Relaxed structures from a DFT study of Y on Ni's site in NiSi (Pnma)

They can include metastable forms and reference structures, such as a clean host or a free molecule. Learned potentials proposed many of the starting structures, and made any amorphous part.

A periodic cell (Ni47Si48Y), relaxed in PBEsol:
96
Lattice="0 0 -11.022 0 -10.0772 -5.511 -10.1986 0 -5.511" pbc="T T T"
Ni -10.145 -9.258 -21.014
Si -9.295 -9.254 -18.79
Si -9.321 -5.899 -18.834
Ni -7.703 -7.546 -18.248
Ni -5.155 -7.517 -17.569
Si -6.753 -9.205 -17.007
Si -6.744 -5.877 -16.972
Si -3.479 -7.53 -16.074
Si -8.562 -4.225 -16.076
Si -8.561 -0.818 -16.076
Si -8.56 -7.533 -16.047
Ni -10.128 -9.228 -15.502
Ni -5.05 -9.174 -15.541
Ni -10.145 -5.862 -15.503
Ni -5.044 -5.768 -15.462
Ni -10.143 -2.521 -15.508
Ni -7.636 -2.522 -14.872
Ni -7.605 -9.196 -14.823
Ni -2.476 -9.196 -14.832
Ni -7.613 -5.867 -14.777
Ni -2.442 -6 -14.742
Si -6.011 -7.511 -14.271
Si -0.856 -7.59 -14.246
Si -6.047 -4.196 -14.097
Si -6.047 -0.846 -14.098
Si -4.177 -9.162 -13.397
Si -9.32 -9.221 -13.323
Si -9.296 -5.866 -13.279
Si -4.181 -5.886 -13.257
Si -9.285 -2.522 -13.313
Si -4.199 -2.522 -13.166
Ni -7.703 -7.573 -12.738
Ni -2.576 -7.561 -12.74
Ni -7.737 -4.206 -12.683
Ni -2.601 -4.206 -12.726
Ni -7.737 -0.837 -12.683
Ni -2.602 -0.837 -12.727
Ni -5.155 -7.603 -12.059
Ni -0.033 -7.546 -12.05
Ni -0.066 -4.203 -12.055
Ni -5.161 -0.807 -11.951
Ni -5.161 -4.236 -11.95
Si -6.744 -9.243 -11.461
Si -1.558 -9.2 -11.543
Si -6.753 -5.915 -11.496
Si -1.629 -5.876 -11.504
Si -6.746 -2.521 -11.464
Si -1.651 -2.521 -11.486
Si -3.479 -7.59 -10.564
Si -8.56 -7.587 -10.536
Si -8.574 -4.198 -10.496
Si -3.45 -4.216 -10.508
Si -8.573 -0.845 -10.497
Si -3.45 -0.827 -10.509
Ni -5.043 -9.351 -9.952
Ni -10.128 -5.893 -9.991
Ni -5.05 -5.946 -10.029
Ni -10.164 -2.522 -9.975
Ni -5.059 -2.521 -9.962
Ni -7.614 -9.253 -9.266
Ni -7.605 -5.924 -9.312
Ni -2.476 -5.924 -9.32
Ni -7.601 -2.522 -9.256
Ni -2.512 -2.521 -9.277
Ni -2.442 -9.12 -9.231
Si -6.011 -7.609 -8.759
Si -6.011 -4.262 -8.805
Si -0.907 -4.198 -8.753
Si -6.011 -0.781 -8.805
Si -0.907 -0.845 -8.753
Si -0.856 -7.53 -8.735
Si -4.177 -5.957 -7.885
Si -9.312 -2.522 -7.786
Si -4.246 -2.521 -7.785
Si -4.181 -9.234 -7.747
Ni -7.742 -4.319 -7.307
Ni -2.596 -4.219 -7.271
Ni -2.596 -0.824 -7.272
Ni -7.741 -0.726 -7.307
Ni -2.576 -7.559 -7.229
Ni -5.136 -4.362 -6.674
Ni -5.136 -0.679 -6.674
Ni -0.033 -7.575 -6.539
Ni -0.05 -4.175 -6.532
Ni -0.05 -0.868 -6.532
Si -7.012 -2.523 -6.278
Si -1.629 -9.245 -5.993
Si -1.558 -5.92 -6.032
Si -1.677 -2.521 -5.987
Si -3.242 -4.486 -5.1
Si -3.242 -0.556 -5.1
Y -4.904 -2.521 -4.801
Ni -2.467 -2.522 -3.792
Si -0.919 -4.217 -3.228
Si -0.919 -0.826 -3.229
Ni -0.066 -0.84 -1.033
